Relaxed crystal structures

KBa2Bi2O7 (I4/mmm), relaxed in r2SCAN:
{"group": "I4/mmm", "cell": {"a": 4.307, "c": 21.874}, "sites": [["K", "2b", 0, 0, 0.5], ["Ba", "4e", 0, 0, 0.3148], ["Bi", "4e", 0, 0, 0.097], ["O", "2a", 0, 0, 0], ["O", "8g", 0, 0.5, 0.1022], ["O", "4e", 0, 0, 0.1953]]}

KBa2Sb2O7 (I4/mmm), relaxed in r2SCAN:
{"group": "I4/mmm", "cell": {"a": 4.141, "c": 21.529}, "sites": [["K", "2b", 0, 0, 0.5], ["Ba", "4e", 0, 0, 0.3153], ["Sb", "4e", 0, 0, 0.0942], ["O", "2a", 0, 0, 0], ["O", "8g", 0, 0.5, 0.0984], ["O", "4e", 0, 0, 0.1898]]}

Ba4MgSb3O12 (Im-3m), relaxed in r2SCAN:
{"group": "Im-3m", "cell": {"a": 8.264}, "sites": [["Ba", "8c", 0.25, 0.25, 0.25], ["Mg", "2a", 0, 0, 0], ["Sb", "6b", 0, 0.5, 0.5], ["O", "12d", 0.25, 0, 0.5], ["O", "12e", 0.2602, 0, 0]]}

Ba4CaSb3O12 (Im-3m), relaxed in r2SCAN:
{"group": "Im-3m", "cell": {"a": 8.396}, "sites": [["Ba", "8c", 0.25, 0.25, 0.25], ["Ca", "2a", 0, 0, 0], ["Sb", "6b", 0, 0.5, 0.5], ["O", "12d", 0.25, 0, 0.5], ["O", "12e", 0.2679, 0, 0]]}

Ba2SnSbO6 (P4/mmm), no spin, relaxed in r2SCAN:
{"group": "P4/mmm", "cell": {"a": 5.932, "c": 8.379}, "sites": [["Ba", "4i", 0, 0.5, 0.2481], ["Sb", "1a", 0, 0, 0], ["Sb", "1d", 0.5, 0.5, 0.5], ["Sn", "1c", 0.5, 0.5, 0], ["Sn", "1b", 0, 0, 0.5], ["O", "4j", 0.2567, 0.2567, 0], ["O", "4k", 0.2577, 0.2577, 0.5], ["O", "2g", 0, 0, 0.2586], ["O", "2h", 0.5, 0.5, 0.2593]]}

Ba2PbSbO6 (C2/m), relaxed in r2SCAN:
{"group": "I2/m", "cell": {"a": 6.052, "b": 6.019, "c": 8.509, "beta": 90.14}, "sites": [["Ba", "4i", 0.5017, 0, 0.2495], ["Pb", "2a", 0, 0, 0], ["Sb", "2c", 0, 0, 0.5], ["O", "4i", 0.0438, 0, 0.2669], ["O", "8j", 0.2675, 0.2657, -0.0231]]}

Ba2PbBiO6 (C2/m), relaxed in r2SCAN:
{"group": "I2/m", "cell": {"a": 6.146, "b": 6.106, "c": 8.624, "beta": 90.04}, "sites": [["Ba", "4i", 0.504, 0, 0.2498], ["Pb", "2a", 0, 0, 0], ["Bi", "2c", 0, 0, 0.5], ["O", "4i", 0.0589, 0, 0.2519], ["O", "8j", 0.2522, 0.2513, -0.0317]]}

Ba3Sn2SbO9 (P-3m1), relaxed in r2SCAN:
{"group": "P-3m1", "cell": {"a": 5.898, "c": 7.224}, "sites": [["Ba", "1a", 0, 0, 0], ["Ba", "2d", "1/3", "2/3", 0.6679], ["Sb", "1b", 0, 0, 0.5], ["Sn", "2d", "1/3", "2/3", 0.1644], ["O", "3e", 0.5, 0, 0], ["O", "6i", 0.1659, 0.8341, 0.3353]]}

CsBa2Bi2O7 (I4/mmm), relaxed in PBEsol:
{"group": "I4/mmm", "cell": {"a": 4.35, "c": 21.863}, "sites": [["Cs", "2b", 0, 0, 0.5], ["Ba", "4e", 0, 0, 0.3138], ["Bi", "4e", 0, 0, 0.0993], ["O", "2a", 0, 0, 0], ["O", "8g", 0, 0.5, 0.1074], ["O", "4e", 0, 0, 0.1968]]}

Ba4CdSb3O12 (Im-3m), relaxed in PBEsol:
{"group": "Im-3m", "cell": {"a": 8.347}, "sites": [["Ba", "8c", 0.25, 0.25, 0.25], ["Cd", "2a", 0, 0, 0], ["Sb", "6b", 0, 0.5, 0.5], ["O", "12d", 0.25, 0, 0.5], ["O", "12e", 0.2658, 0, 0]]}

Ba4Sn3SbO12 (Im-3m), relaxed in PBEsol:
{"group": "Im-3m", "cell": {"a": 8.305}, "sites": [["Ba", "8c", 0.25, 0.25, 0.25], ["Sb", "2a", 0, 0, 0], ["Sn", "6b", 0, 0.5, 0.5], ["O", "12d", 0.25, 0, 0.5], ["O", "12e", 0.246, 0, 0]]}

Ba4InSnSb2O12 (R-3m), relaxed in PBEsol:
{"group": "R-3m", "cell": {"a": 5.879, "c": 28.81}, "sites": [["Ba", "6c", 0, 0, 0.1242], ["Ba", "6c", 0, 0, 0.3742], ["In", "3a", 0, 0, 0], ["Sn", "3b", 0, 0, 0.5], ["Sb", "6c", 0, 0, 0.25], ["O", "18h", 0.8283, 0.1717, 0.0436], ["O", "18h", 0.8301, 0.1699, 0.5418]]}

Ba4ScSnSb2O12 (R-3m), relaxed in PBEsol:
{"group": "R-3m", "cell": {"a": 5.85, "c": 28.661}, "sites": [["Ba", "6c", 0, 0, 0.1248], ["Ba", "6c", 0, 0, 0.3747], ["Sc", "3a", 0, 0, 0], ["Sn", "3b", 0, 0, 0.5], ["Sb", "6c", 0, 0, 0.2517], ["O", "18h", 0.8303, 0.1697, 0.0419], ["O", "18h", 0.829, 0.171, 0.5426]]}
